Relaxed structures from a DFT study of the reaction SiMe3(NMe2) → SiMe3* + NMe2* (dissociative adsorption) on bare Cu2O(111)

They can include metastable forms and reference structures, such as a clean host or a free molecule. Learned potentials proposed many of the starting structures, and made any amorphous part.

A slab (5 C, 64 Cu, 15 H, 1 N, 32 O and 1 Si atoms), relaxed in r2SCAN+rVV10 with the first 48 atoms held:
118
Lattice="11.9648 0 0 -5.9824 10.3618 0 0 0 27.5" pbc="T T F"
O 3.5 1.739 6
O 9.482 1.739 6
O 0.509 6.92 6
O 6.491 6.92 6
Cu -1.04 2.603 6.627
Cu 4.942 2.603 6.627
Cu -4.031 7.784 6.627
Cu 1.951 7.784 6.627
Cu 3.378 0.077 6.687
Cu 9.361 0.077 6.687
Cu 2.124 2.662 6.716
Cu 8.107 2.662 6.716
Cu 0.387 5.258 6.687
Cu 6.369 5.258 6.687
Cu -0.867 7.843 6.716
Cu 5.116 7.843 6.716
O 0.505 3.472 7.111
O 6.487 3.472 7.111
O -2.486 8.653 7.111
O 3.496 8.653 7.111
Cu -2.011 4.684 7.224
Cu 3.971 4.684 7.224
Cu -5.002 9.865 7.224
Cu 0.98 9.865 7.224
O -0.15 0.395 8.472
O 5.833 0.395 8.472
O -3.141 5.576 8.472
O 2.841 5.576 8.472
Cu 0.05 3.676 8.914
Cu 6.032 3.676 8.914
Cu -2.941 8.857 8.914
Cu 3.041 8.857 8.914
Cu 1.334 1.229 9.211
Cu 4.325 1.218 9.158
Cu 7.316 1.229 9.211
Cu 10.307 1.218 9.158
Cu -1.658 6.41 9.211
Cu 1.334 6.399 9.158
Cu 4.325 6.41 9.211
Cu 7.316 6.399 9.158
Cu 2.772 3.872 9.252
Cu 8.754 3.872 9.252
Cu -0.219 9.053 9.252
Cu 5.763 9.053 9.252
O 2.842 2.11 9.836
O 8.824 2.11 9.836
O -0.149 7.291 9.836
O 5.833 7.291 9.836
O 5.687 3.579 10.742
O -0.211 3.918 10.745
O 2.733 9.142 10.729
O -3.151 8.933 10.759
Cu -1.806 4.683 11.312
Cu 4.29 4.674 11.288
Cu -4.649 9.901 11.271
Cu 4.266 9.998 11.344
Cu -0.161 2.196 11.422
Cu 7.16 4.471 11.439
Cu 1.308 4.796 11.355
Cu -3.259 7.188 11.386
Cu 2.803 7.408 11.396
Cu 5.721 1.897 11.57
Cu -1.677 9.737 11.565
Cu 1.244 9.884 11.582
Cu 2.757 1.846 11.651
Cu 8.879 2.142 11.667
Cu 5.767 7.006 11.651
Cu -0.037 7.284 11.666
O -0.156 0.439 11.966
O 8.604 5.456 12.036
O 2.84 5.652 11.965
O 5.716 0.228 12.433
Cu 2.987 4.463 13.431
Cu 6.072 9.611 13.415
O 2.61 1.493 13.466
O 8.992 2.221 13.506
O 5.687 6.67 13.475
O 0.105 7.263 13.51
Cu -2.297 5.477 13.606
Cu 9.115 0.389 13.733
Cu 7.25 2.8 13.736
Cu 1.66 8.245 13.701
Cu -1.616 7.844 13.846
Cu 4.4 7.925 13.844
Cu -3.374 10.04 13.821
Cu 4.165 2.408 13.891
Cu 1.325 2.741 13.893
Cu -1.434 3.148 13.906
Cu 5.515 4.877 13.859
Cu 7.243 7.557 13.905
Cu 0.095 5.48 13.967
Cu 5.663 0.018 14.301
O 3.131 9.067 14.383
O 5.657 3.204 14.514
O -3.224 8.36 14.489
O 0.084 3.812 14.632
H 7.837 0.789 15.843
H 2.837 1.391 16.016
H 1.513 8.829 16.072
N -0.036 10.27 16.249
H -0.117 8.14 16.27
H 6.581 1.937 16.353
C 6.991 0.941 16.521
H 4.116 2.501 16.539
H -2.778 8.622 16.539
C 0.554 8.94 16.584
C 3.51 1.642 16.839
Si 4.533 0.191 17.383
H 7.36 0.853 17.547
C -2.454 9 17.513
H 2.887 1.955 17.683
H 0.733 8.857 17.663
H -1.92 8.209 18.042
H -3.354 9.232 18.091
C 5.239 0.594 19.071
H 5.687 1.588 19.115
H -0.006 10.233 19.425
H 4.41 0.579 19.784

A slab (5 C, 64 Cu, 15 H, 1 N, 32 O and 1 Si atoms), relaxed in r2SCAN+rVV10 with the first 48 atoms held:
118
Lattice="11.9648 0 0 -5.9824 10.3618 0 0 0 27.5" pbc="T T F"
O 3.5 1.739 6
O 9.482 1.739 6
O 0.509 6.92 6
O 6.491 6.92 6
Cu -1.04 2.603 6.627
Cu 4.942 2.603 6.627
Cu -4.031 7.784 6.627
Cu 1.951 7.784 6.627
Cu 3.378 0.077 6.687
Cu 9.361 0.077 6.687
Cu 2.124 2.662 6.716
Cu 8.107 2.662 6.716
Cu 0.387 5.258 6.687
Cu 6.369 5.258 6.687
Cu -0.867 7.843 6.716
Cu 5.116 7.843 6.716
O 0.505 3.472 7.111
O 6.487 3.472 7.111
O -2.486 8.653 7.111
O 3.496 8.653 7.111
Cu -2.011 4.684 7.224
Cu 3.971 4.684 7.224
Cu -5.002 9.865 7.224
Cu 0.98 9.865 7.224
O -0.15 0.395 8.472
O 5.833 0.395 8.472
O -3.141 5.576 8.472
O 2.841 5.576 8.472
Cu 0.05 3.676 8.914
Cu 6.032 3.676 8.914
Cu -2.941 8.857 8.914
Cu 3.041 8.857 8.914
Cu 1.334 1.229 9.211
Cu 4.325 1.218 9.158
Cu 7.316 1.229 9.211
Cu 10.307 1.218 9.158
Cu -1.658 6.41 9.211
Cu 1.334 6.399 9.158
Cu 4.325 6.41 9.211
Cu 7.316 6.399 9.158
Cu 2.772 3.872 9.252
Cu 8.754 3.872 9.252
Cu -0.219 9.053 9.252
Cu 5.763 9.053 9.252
O 2.842 2.11 9.836
O 8.824 2.11 9.836
O -0.149 7.291 9.836
O 5.833 7.291 9.836
O 5.679 3.576 10.742
O -0.213 3.929 10.744
O 2.749 9.149 10.729
O -3.151 8.941 10.761
Cu -1.811 4.688 11.311
Cu 4.287 4.674 11.299
Cu -4.65 9.906 11.28
Cu -0.163 2.209 11.421
Cu 7.149 4.479 11.436
Cu 1.306 4.81 11.35
Cu -3.262 7.196 11.383
Cu 2.811 7.423 11.412
Cu 4.277 10.006 11.355
Cu 5.723 1.892 11.572
Cu -1.672 9.734 11.572
Cu 1.257 9.885 11.572
Cu 2.753 1.842 11.652
Cu 8.875 2.154 11.666
Cu 5.759 7.026 11.654
Cu -0.031 7.288 11.66
O -0.15 0.455 11.971
O 8.596 5.463 12.031
O 2.84 5.664 11.964
O 5.733 0.216 12.431
Cu 2.936 4.502 13.45
Cu 6.072 9.657 13.444
O 2.6 1.504 13.474
O 8.973 2.252 13.504
O 5.684 6.728 13.483
O 0.121 7.269 13.496
Cu -2.296 5.509 13.595
Cu 7.226 2.828 13.709
Cu 1.647 8.301 13.733
Cu 9.105 0.424 13.754
Cu 5.5 4.931 13.838
Cu -1.598 7.863 13.841
Cu -3.38 10.056 13.841
Cu 4.137 2.447 13.867
Cu 1.318 2.745 13.917
Cu -1.448 3.169 13.905
Cu 0.103 5.479 13.944
Cu 7.251 7.598 13.915
Cu 4.391 7.976 13.861
Cu -0.183 10.312 14.292
O 3.125 9.111 14.424
O 5.63 3.248 14.469
O -3.203 8.38 14.502
O 0.072 3.82 14.637
H 7.182 1.726 15.91
H 0.716 7.052 15.91
H 4.846 1.915 16.223
N 5.894 0.072 16.26
H 8.018 0.201 16.284
H 3.808 0.474 16.383
H 2.067 8.08 16.415
C 7.156 0.825 16.528
H -2.347 8.223 16.463
C 4.75 0.932 16.686
C 1.111 7.655 16.73
Si -0.1 8.933 17.317
C -1.833 8.28 17.425
H 7.206 1.132 17.577
H 1.303 6.976 17.567
H 4.749 1.066 17.775
H -1.791 7.268 17.84
H -2.445 8.884 18.099
C 0.448 9.454 19.032
H 1.518 9.658 19.086
H -0.085 10.319 19.431
H 0.244 8.616 19.704

A slab (5 C, 64 Cu, 15 H, 1 N, 32 O and 1 Si atoms), relaxed in r2SCAN+rVV10 with the first 48 atoms held:
118
Lattice="11.9648 0 0 -5.9824 10.3618 0 0 0 27.5" pbc="T T F"
O 3.5 1.739 6
O 9.482 1.739 6
O 0.509 6.92 6
O 6.491 6.92 6
Cu -1.04 2.603 6.627
Cu 4.942 2.603 6.627
Cu -4.031 7.784 6.627
Cu 1.951 7.784 6.627
Cu 3.378 0.077 6.687
Cu 9.361 0.077 6.687
Cu 2.124 2.662 6.716
Cu 8.107 2.662 6.716
Cu 0.387 5.258 6.687
Cu 6.369 5.258 6.687
Cu -0.867 7.843 6.716
Cu 5.116 7.843 6.716
O 0.505 3.472 7.111
O 6.487 3.472 7.111
O -2.486 8.653 7.111
O 3.496 8.653 7.111
Cu -2.011 4.684 7.224
Cu 3.971 4.684 7.224
Cu -5.002 9.865 7.224
Cu 0.98 9.865 7.224
O -0.15 0.395 8.472
O 5.833 0.395 8.472
O -3.141 5.576 8.472
O 2.841 5.576 8.472
Cu 0.05 3.676 8.914
Cu 6.032 3.676 8.914
Cu -2.941 8.857 8.914
Cu 3.041 8.857 8.914
Cu 1.334 1.229 9.211
Cu 4.325 1.218 9.158
Cu 7.316 1.229 9.211
Cu 10.307 1.218 9.158
Cu -1.658 6.41 9.211
Cu 1.334 6.399 9.158
Cu 4.325 6.41 9.211
Cu 7.316 6.399 9.158
Cu 2.772 3.872 9.252
Cu 8.754 3.872 9.252
Cu -0.219 9.053 9.252
Cu 5.763 9.053 9.252
O 2.842 2.11 9.836
O 8.824 2.11 9.836
O -0.149 7.291 9.836
O 5.833 7.291 9.836
O 5.781 3.876 10.741
O 2.782 8.984 10.747
O -3.329 9.106 10.719
O -0.254 3.617 10.762
Cu -1.69 4.636 11.338
Cu 1.252 4.589 11.283
Cu 7.284 4.807 11.312
Cu 1.261 9.902 11.286
Cu 5.759 2.156 11.419
Cu 4.266 4.671 11.446
Cu 2.792 7.242 11.386
Cu -3.23 7.383 11.406
Cu -1.802 9.949 11.352
Cu 8.728 1.817 11.649
Cu -0.29 1.931 11.59
Cu 4.267 9.742 11.589
Cu -4.803 9.887 11.561
Cu 2.762 2.129 11.664
Cu -0.335 7.048 11.651
Cu 5.826 7.207 11.661
O 5.727 0.403 11.969
O 2.723 5.507 12.019
O -3.129 5.627 11.966
O 11.661 0.255 12.438
Cu 8.634 4.452 13.432
Cu -0.037 9.595 13.431
O 8.575 1.425 13.46
O 2.709 2.206 13.504
O -0.539 6.744 13.479
O 5.863 7.103 13.492
Cu 1.863 5.134 13.659
Cu 4.158 7.848 13.701
Cu -4.603 8.149 13.733
Cu 2.784 0.382 13.75
Cu 4.344 3.011 13.782
Cu 6.02 5.278 13.775
Cu -1.837 7.991 13.817
Cu 2.453 9.973 13.82
Cu 10.028 2.481 13.906
Cu 7.209 2.577 13.886
Cu 1.046 2.852 13.931
Cu -0.563 4.988 14.008
Cu 1.053 7.526 13.978
Cu 5.634 10.201 14.277
O -3.164 9.057 14.366
O 5.89 3.624 14.486
O 2.577 8.299 14.51
O -0.538 3.318 14.679
H 5.294 6.749 15.846
H 9.961 1.291 16.011
H 0.294 1.855 16.234
H 1.552 0.597 16.331
H -3.818 8.473 16.328
H 3.426 9.998 16.349
N 5.538 10.226 16.254
H 3.812 7.532 16.415
C 10.165 0.385 16.59
C 0.559 0.891 16.671
C 4.836 7.27 16.689
C -4.304 8.364 17.3
Si 5.84 8.72 17.265
H 4.79 6.559 17.521
H -4.162 7.333 17.637
H 10.1 0.646 17.651
H 0.571 1.003 17.762
H -3.786 9.017 18.008
C 5.28 9.107 19.012
H 4.193 9.13 19.112
H 5.68 10.038 19.418
H 5.645 8.298 19.651

A slab (5 C, 64 Cu, 15 H, 1 N, 32 O and 1 Si atoms), relaxed in r2SCAN+rVV10 with the first 48 atoms held:
118
Lattice="11.9648 0 0 -5.9824 10.3618 0 0 0 27.5" pbc="T T F"
O 3.5 1.739 6
O 9.482 1.739 6
O 0.509 6.92 6
O 6.491 6.92 6
Cu -1.04 2.603 6.627
Cu 4.942 2.603 6.627
Cu -4.031 7.784 6.627
Cu 1.951 7.784 6.627
Cu 3.378 0.077 6.687
Cu 9.361 0.077 6.687
Cu 2.124 2.662 6.716
Cu 8.107 2.662 6.716
Cu 0.387 5.258 6.687
Cu 6.369 5.258 6.687
Cu -0.867 7.843 6.716
Cu 5.116 7.843 6.716
O 0.505 3.472 7.111
O 6.487 3.472 7.111
O -2.486 8.653 7.111
O 3.496 8.653 7.111
Cu -2.011 4.684 7.224
Cu 3.971 4.684 7.224
Cu -5.002 9.865 7.224
Cu 0.98 9.865 7.224
O -0.15 0.395 8.472
O 5.833 0.395 8.472
O -3.141 5.576 8.472
O 2.842 5.576 8.472
Cu 0.05 3.676 8.914
Cu 6.032 3.676 8.914
Cu -2.941 8.857 8.914
Cu 3.041 8.857 8.914
Cu 1.334 1.229 9.211
Cu 4.325 1.218 9.158
Cu 7.316 1.229 9.211
Cu 10.308 1.218 9.158
Cu -1.658 6.41 9.211
Cu 1.334 6.399 9.158
Cu 4.325 6.41 9.211
Cu 7.316 6.399 9.158
Cu 2.772 3.872 9.252
Cu 8.754 3.872 9.252
Cu -0.219 9.053 9.252
Cu 5.763 9.053 9.252
O 2.842 2.11 9.836
O 8.824 2.11 9.836
O -0.149 7.291 9.836
O 5.833 7.291 9.836
O 5.722 3.957 10.731
O 2.688 8.765 10.739
O -3.198 9.094 10.747
O -0.158 3.751 10.76
Cu -1.656 4.718 11.275
Cu 7.255 4.811 11.349
Cu -4.793 9.86 11.309
Cu 1.294 9.86 11.291
Cu -0.265 2.007 11.389
Cu 5.793 2.228 11.407
Cu -3.151 7.371 11.426
Cu 4.164 9.656 11.43
Cu -1.685 9.98 11.356
Cu 2.724 7.079 11.549
Cu 1.313 4.555 11.575
Cu 4.236 4.7 11.589
Cu 8.76 1.839 11.655
Cu 2.953 2.108 11.663
Cu -0.244 7.026 11.651
Cu 5.899 7.31 11.667
O 11.595 0.269 12.025
O 5.828 0.473 11.974
O -3.148 5.614 11.969
O 2.725 5.42 12.429
Cu 9.064 4.415 13.412
Cu -0.017 9.634 13.432
O 8.682 1.504 13.48
O 3.075 2.082 13.503
O -0.397 6.656 13.463
O 6.017 7.381 13.507
Cu 0.674 0.278 13.609
Cu 4.631 3.049 13.739
Cu 6.121 5.549 13.743
Cu 4.275 7.947 13.733
Cu 1.342 2.642 13.836
Cu -0.385 4.829 13.813
Cu 2.529 10.063 13.814
Cu 10.237 2.376 13.946
Cu 7.378 2.742 13.855
Cu 1.154 7.57 13.885
Cu -1.671 7.913 13.896
Cu -4.418 8.319 13.911
Cu 3.074 0.299 13.962
Cu 2.597 5.29 14.298
O 6.099 3.869 14.408
O 2.664 8.378 14.441
O -0.233 3.168 14.551
O -2.904 8.994 14.634
H 3.404 3.097 15.901
H -0.447 6.357 15.984
H 4.878 4.961 16.051
N 2.766 5.094 16.252
H 4.254 6.614 16.259
H 1.707 3.254 16.401
H -0.377 4.669 16.518
H 2.216 8.212 16.51
C 2.717 3.635 16.559
C 4.143 5.576 16.573
C -0.169 5.7 16.813
Si 1.585 5.957 17.363
C 2.037 7.751 17.484
H 3.02 3.448 17.593
H 4.337 5.505 17.651
H -0.824 5.948 17.654
H 1.207 8.278 17.965
H 2.924 7.899 18.104
H 1.331 4.188 19.126
C 1.759 5.19 19.065
H 2.788 5.145 19.424
H 1.205 5.824 19.763

A slab (64 Cu and 32 O atoms), relaxed in r2SCAN+rVV10 with the first 48 atoms held:
96
Lattice="11.9648 0 0 -5.9824 10.3618 0 0 0 27.5" pbc="T T F"
O 3.5 1.739 6
O 9.482 1.739 6
O 0.509 6.92 6
O 6.491 6.92 6
Cu -1.04 2.603 6.627
Cu 4.942 2.603 6.627
Cu -4.031 7.784 6.627
Cu 1.951 7.784 6.627
Cu 3.378 0.077 6.687
Cu 9.361 0.077 6.687
Cu 2.124 2.662 6.716
Cu 8.107 2.662 6.716
Cu 0.387 5.258 6.687
Cu 6.369 5.258 6.687
Cu -0.867 7.843 6.716
Cu 5.116 7.843 6.716
O 0.505 3.472 7.111
O 6.487 3.472 7.111
O -2.486 8.653 7.111
O 3.496 8.653 7.111
Cu -2.011 4.684 7.224
Cu 3.971 4.684 7.224
Cu -5.002 9.865 7.224
Cu 0.98 9.865 7.224
O -0.15 0.395 8.472
O 5.833 0.395 8.472
O -3.141 5.576 8.472
O 2.841 5.576 8.472
Cu 0.05 3.676 8.914
Cu 6.032 3.676 8.914
Cu -2.941 8.857 8.914
Cu 3.041 8.857 8.914
Cu 1.334 1.229 9.211
Cu 4.325 1.218 9.158
Cu 7.316 1.229 9.211
Cu 10.307 1.218 9.158
Cu -1.658 6.41 9.211
Cu 1.334 6.399 9.158
Cu 4.325 6.41 9.211
Cu 7.316 6.399 9.158
Cu 2.772 3.872 9.252
Cu 8.754 3.872 9.252
Cu -0.219 9.053 9.252
Cu 5.763 9.053 9.252
O 2.842 2.11 9.836
O 8.824 2.11 9.836
O -0.149 7.291 9.836
O 5.833 7.291 9.836
O -0.286 3.714 10.739
O 5.82 3.945 10.74
O 2.704 8.895 10.738
O -3.151 9.124 10.74
Cu 4.218 4.683 11.313
Cu -1.713 4.757 11.303
Cu -4.754 9.861 11.314
Cu 1.278 9.94 11.303
Cu -0.306 1.981 11.4
Cu 1.215 4.538 11.444
Cu 7.316 4.834 11.387
Cu 2.684 7.163 11.402
Cu 4.204 9.719 11.443
Cu -1.656 10.016 11.388
Cu 5.865 2.239 11.454
Cu -3.107 7.418 11.455
Cu 8.792 1.859 11.665
Cu 3.009 2.195 11.67
Cu -0.183 7.042 11.665
Cu 5.999 7.374 11.671
O 11.659 0.258 12.079
O 5.824 0.509 12.071
O 2.685 5.441 12.083
O -3.151 5.687 12.072
O 8.753 1.561 13.503
O 3.215 2.331 13.513
Cu 9.182 4.531 13.527
O -0.227 6.744 13.503
O 6.203 7.509 13.514
Cu 0.208 9.71 13.524
Cu 0.852 0.463 13.566
Cu 3.844 5.637 13.569
Cu 3.229 0.531 13.939
Cu 10.317 2.45 13.935
Cu 1.468 2.795 13.881
Cu 7.478 2.84 13.881
Cu 4.743 3.3 13.885
Cu -0.302 4.934 13.871
Cu 6.221 5.708 13.941
Cu 1.339 7.628 13.935
Cu -1.501 8.025 13.878
Cu 4.455 7.973 13.88
Cu -4.235 8.483 13.883
Cu 2.689 10.113 13.87
O -0.151 3.255 14.524
O 6.275 4.01 14.533
O 2.836 8.433 14.522
O -2.704 9.195 14.53

A slab (5 C, 64 Cu, 15 H, 1 N, 32 O and 1 Si atoms), relaxed in r2SCAN+rVV10 with the first 48 atoms held:
118
Lattice="11.9648 0 0 -5.9824 10.3618 0 0 0 27.5" pbc="T T F"
O 3.5 1.739 6
O 9.482 1.739 6
O 0.509 6.92 6
O 6.491 6.92 6
Cu -1.04 2.603 6.627
Cu 4.942 2.603 6.627
Cu -4.031 7.784 6.627
Cu 1.951 7.784 6.627
Cu 3.378 0.077 6.687
Cu 9.361 0.077 6.687
Cu 2.124 2.662 6.716
Cu 8.107 2.662 6.716
Cu 0.387 5.258 6.687
Cu 6.369 5.258 6.687
Cu -0.867 7.843 6.716
Cu 5.116 7.843 6.716
O 0.505 3.472 7.111
O 6.487 3.472 7.111
O -2.486 8.653 7.111
O 3.496 8.653 7.111
Cu -2.011 4.684 7.224
Cu 3.971 4.684 7.224
Cu -5.002 9.865 7.224
Cu 0.98 9.865 7.224
O -0.15 0.395 8.472
O 5.833 0.395 8.472
O -3.141 5.576 8.472
O 2.841 5.576 8.472
Cu 0.05 3.676 8.914
Cu 6.032 3.676 8.914
Cu -2.941 8.857 8.914
Cu 3.041 8.857 8.914
Cu 1.334 1.229 9.211
Cu 4.325 1.218 9.158
Cu 7.316 1.229 9.211
Cu 10.307 1.218 9.158
Cu -1.658 6.41 9.211
Cu 1.334 6.399 9.158
Cu 4.325 6.41 9.211
Cu 7.316 6.399 9.158
Cu 2.772 3.872 9.252
Cu 8.754 3.872 9.252
Cu -0.219 9.053 9.252
Cu 5.763 9.053 9.252
O 2.842 2.11 9.836
O 8.824 2.11 9.836
O -0.149 7.291 9.836
O 5.833 7.291 9.836
O 5.734 3.695 10.74
O -0.276 3.945 10.716
O -3.188 8.987 10.749
O 2.667 9 10.733
Cu 4.2 9.899 11.298
Cu -0.216 2.201 11.374
Cu 4.28 4.63 11.42
Cu 1.229 4.789 11.424
Cu -3.208 7.246 11.422
Cu 2.702 7.279 11.44
Cu -4.684 9.888 11.39
Cu 5.749 1.986 11.512
Cu 7.195 4.589 11.46
Cu -1.749 4.803 11.465
Cu -1.668 9.794 11.508
Cu 1.184 9.86 11.473
Cu 8.839 1.935 11.67
Cu 2.766 1.996 11.664
Cu -0.458 7.127 11.672
Cu 5.709 7.207 11.668
O -0.242 0.431 11.904
O 2.801 5.539 12.081
O 8.633 5.523 12.143
O 5.736 0.322 12.253
Cu -1.691 8.046 13.445
Cu 0.782 8.179 13.367
O 8.944 1.763 13.515
O 2.673 1.988 13.507
O 5.617 7.119 13.518
Cu 5.404 9.86 13.517
Cu -1.609 2.953 13.637
Cu 1.191 3.106 13.576
Cu 2.644 0.15 13.72
Cu 7.362 2.699 13.688
Cu 4.302 2.866 13.678
Cu 5.769 5.274 13.675
Cu -0.285 6.016 13.78
Cu 7.186 8.068 13.789
Cu 2.863 10.287 13.817
O -0.266 4.106 13.943
Cu 3.059 5.128 13.889
Cu 3.981 7.926 13.888
Cu -2.949 5.745 13.957
O 5.883 3.557 14.234
O -3.2 8.797 14.271
O 2.344 8.611 14.406
Cu 2.169 6.876 15.299
H -2.197 5.022 15.547
H -3.013 6.74 15.495
O 0.21 6.605 15.64
N 3 5.198 15.77
H 1.183 4.149 15.986
H 4.892 6.105 16.036
C -2.526 5.934 16.098
H -1.662 9.045 16.315
H 2.641 3.213 16.415
C 2.167 4.202 16.451
H 4.836 4.383 16.458
C 4.273 5.325 16.486
H 8.694 5.608 16.827
Si -0.934 6.736 16.791
C -1.306 8.514 17.202
H 2.043 4.478 17.505
H 4.087 5.587 17.535
H -0.408 9.02 17.567
H -2.076 8.599 17.973
H -0.385 4.729 18.155
C -0.478 5.801 18.342
H 0.474 6.155 18.746
H -1.237 5.943 19.116

A slab (5 C, 64 Cu, 15 H, 1 N, 32 O and 1 Si atoms), relaxed in r2SCAN+rVV10 with the first 48 atoms held:
118
Lattice="11.9648 0 0 -5.9824 10.3618 0 0 0 27.5" pbc="T T F"
O 3.5 1.739 6
O 9.482 1.739 6
O 0.509 6.92 6
O 6.491 6.92 6
Cu -1.04 2.603 6.627
Cu 4.942 2.603 6.627
Cu -4.031 7.784 6.627
Cu 1.951 7.784 6.627
Cu 3.378 0.077 6.687
Cu 9.361 0.077 6.687
Cu 2.124 2.662 6.716
Cu 8.107 2.662 6.716
Cu 0.387 5.258 6.687
Cu 6.369 5.258 6.687
Cu -0.867 7.843 6.716
Cu 5.116 7.843 6.716
O 0.505 3.472 7.111
O 6.487 3.472 7.111
O -2.486 8.653 7.111
O 3.496 8.653 7.111
Cu -2.011 4.684 7.224
Cu 3.971 4.684 7.224
Cu -5.002 9.865 7.224
Cu 0.98 9.865 7.224
O -0.15 0.395 8.472
O 5.833 0.395 8.472
O -3.141 5.576 8.472
O 2.841 5.576 8.472
Cu 0.05 3.676 8.914
Cu 6.032 3.676 8.914
Cu -2.941 8.857 8.914
Cu 3.041 8.857 8.914
Cu 1.334 1.229 9.211
Cu 4.325 1.218 9.158
Cu 7.316 1.229 9.211
Cu 10.307 1.218 9.158
Cu -1.658 6.41 9.211
Cu 1.334 6.399 9.158
Cu 4.325 6.41 9.211
Cu 7.316 6.399 9.158
Cu 2.772 3.872 9.252
Cu 8.754 3.872 9.252
Cu -0.219 9.053 9.252
Cu 5.763 9.053 9.252
O 2.842 2.11 9.836
O 8.824 2.11 9.836
O -0.149 7.291 9.836
O 5.833 7.291 9.836
O 5.737 3.701 10.74
O -0.28 3.955 10.713
O -3.192 8.995 10.748
O 2.668 9.007 10.732
Cu 4.201 9.906 11.297
Cu -0.23 2.213 11.375
Cu 4.282 4.634 11.416
Cu 1.235 4.783 11.413
Cu -3.213 7.255 11.419
Cu 2.703 7.284 11.428
Cu -4.689 9.898 11.385
Cu 5.758 1.99 11.503
Cu 7.197 4.596 11.46
Cu -1.755 4.808 11.461
Cu -1.672 9.814 11.493
Cu 1.183 9.874 11.453
Cu 2.757 2.01 11.667
Cu 8.826 1.952 11.672
Cu -0.467 7.125 11.674
Cu 5.713 7.211 11.667
O -0.247 0.441 11.9
O 2.801 5.546 12.072
O 8.633 5.534 12.144
O 5.738 0.324 12.247
Cu 0.778 8.217 13.34
Cu -1.698 8.064 13.442
O 8.928 1.792 13.518
O 2.652 2.007 13.511
O 5.613 7.137 13.517
Cu 5.418 9.889 13.526
Cu -1.627 2.984 13.634
Cu 1.169 3.122 13.572
Cu 2.629 0.168 13.722
Cu 7.343 2.726 13.699
Cu 4.281 2.884 13.694
Cu 5.764 5.292 13.684
Cu -0.287 6.057 13.807
Cu 7.182 8.087 13.789
Cu 2.854 10.318 13.811
O -0.281 4.14 13.923
Cu 3.055 5.152 13.884
Cu 3.976 7.951 13.866
Cu -2.971 5.748 13.962
O 5.86 3.577 14.25
O -3.204 8.815 14.273
O 2.342 8.636 14.386
Cu 2.097 6.893 15.258
H -3.029 6.752 15.495
H -2.234 5.026 15.556
O 0.182 6.582 15.684
N 2.974 5.244 15.763
H 1.186 4.147 15.968
H 4.834 6.212 16.035
C -2.561 5.94 16.105
H -1.688 9.035 16.342
H 2.666 3.262 16.432
C 2.16 4.236 16.447
H 4.819 4.499 16.492
C 4.231 5.425 16.493
H 8.645 5.621 16.823
Si -0.972 6.725 16.82
C -1.329 8.505 17.229
H 2.011 4.524 17.494
H 4.024 5.703 17.534
H -0.425 9.007 17.585
H -2.092 8.6 18.006
H -0.433 4.709 18.174
C -0.537 5.778 18.371
H 0.406 6.135 18.794
H -1.309 5.907 19.134

A slab (5 C, 64 Cu, 15 H, 1 N, 32 O and 1 Si atoms), relaxed in r2SCAN+rVV10 with the first 48 atoms held:
118
Lattice="11.9648 0 0 -5.9824 10.3618 0 0 0 27.5" pbc="T T F"
O 3.5 1.739 6
O 9.482 1.739 6
O 0.509 6.92 6
O 6.491 6.92 6
Cu -1.04 2.603 6.627
Cu 4.942 2.603 6.627
Cu -4.031 7.784 6.627
Cu 1.951 7.784 6.627
Cu 3.378 0.077 6.687
Cu 9.361 0.077 6.687
Cu 2.124 2.662 6.716
Cu 8.107 2.662 6.716
Cu 0.387 5.258 6.687
Cu 6.369 5.258 6.687
Cu -0.867 7.843 6.716
Cu 5.116 7.843 6.716
O 0.505 3.472 7.111
O 6.487 3.472 7.111
O -2.486 8.653 7.111
O 3.496 8.653 7.111
Cu -2.011 4.684 7.224
Cu 3.971 4.684 7.224
Cu -5.002 9.865 7.224
Cu 0.98 9.865 7.224
O -0.15 0.395 8.472
O 5.833 0.395 8.472
O -3.141 5.576 8.472
O 2.842 5.576 8.472
Cu 0.05 3.676 8.914
Cu 6.032 3.676 8.914
Cu -2.941 8.857 8.914
Cu 3.041 8.857 8.914
Cu 1.334 1.229 9.211
Cu 4.325 1.218 9.158
Cu 7.316 1.229 9.211
Cu 10.308 1.218 9.158
Cu -1.658 6.41 9.211
Cu 1.334 6.399 9.158
Cu 4.325 6.41 9.211
Cu 7.316 6.399 9.158
Cu 2.772 3.872 9.252
Cu 8.754 3.872 9.252
Cu -0.219 9.053 9.252
Cu 5.763 9.053 9.252
O 2.842 2.11 9.836
O 8.824 2.11 9.836
O -0.149 7.291 9.836
O 5.833 7.291 9.836
O -0.3 3.817 10.741
O 2.728 8.968 10.747
O -3.294 9.164 10.718
O 5.831 3.737 10.754
Cu 1.281 4.634 11.293
Cu 7.269 4.763 11.319
Cu 4.344 4.592 11.446
Cu -1.749 4.796 11.365
Cu 2.804 7.22 11.362
Cu 4.235 9.85 11.395
Cu 5.794 2.036 11.488
Cu -0.301 2.118 11.494
Cu -3.292 7.471 11.456
Cu 1.229 9.801 11.459
Cu -1.801 9.936 11.499
Cu -4.778 9.967 11.471
Cu 8.791 1.852 11.657
Cu 2.775 2.254 11.659
Cu 5.737 7.087 11.65
Cu -0.399 7.257 11.658
O 2.818 5.474 11.973
O -3.237 5.721 11.997
O 5.734 0.312 12.163
O 11.662 0.393 12.173
O 8.823 1.541 13.485
O 2.689 2.427 13.489
Cu 8.587 4.581 13.498
Cu 1.759 5.674 13.529
O 5.742 6.949 13.484
O -0.727 7.272 13.479
Cu 2.734 0.574 13.635
Cu 7.131 8.191 13.552
Cu 4.415 2.984 13.809
Cu 1.067 3.25 13.819
Cu 6.004 5.16 13.837
Cu 4.098 7.719 13.835
Cu -2.15 8.418 13.782
Cu 5.165 10.012 13.849
Cu 7.364 2.569 13.935
Cu 10.162 2.748 13.896
Cu -0.641 5.476 13.927
Cu 0.97 7.911 13.914
Cu 2.664 10.107 13.913
Cu 5.799 0.032 14.003
O 2.592 8.405 14.547
O 5.974 3.51 14.554
O -0.495 3.791 14.558
O -3.642 9.315 14.553
H 0.013 0.716 15.402
H 5.34 9.35 15.601
N -0.135 10.208 15.818
H -1.002 8.293 15.965
C 6.018 10.146 16.001
H 6.762 1.705 16.183
Si -4.17 9.542 16.151
H 7.263 7.146 16.421
H 7.818 0.308 16.524
H 0.696 8.343 16.476
C -0.25 8.919 16.459
H 3.889 0.399 16.65
C 6.773 0.678 16.559
H 2.498 1.493 16.625
C 2.834 0.501 16.943
H 11.541 0.054 16.957
C -4.114 7.882 16.978
H -3.09 7.509 17.051
H -0.562 9.037 17.511
H 6.487 0.716 17.622
H 2.755 0.456 18.032
H -4.522 7.934 17.991
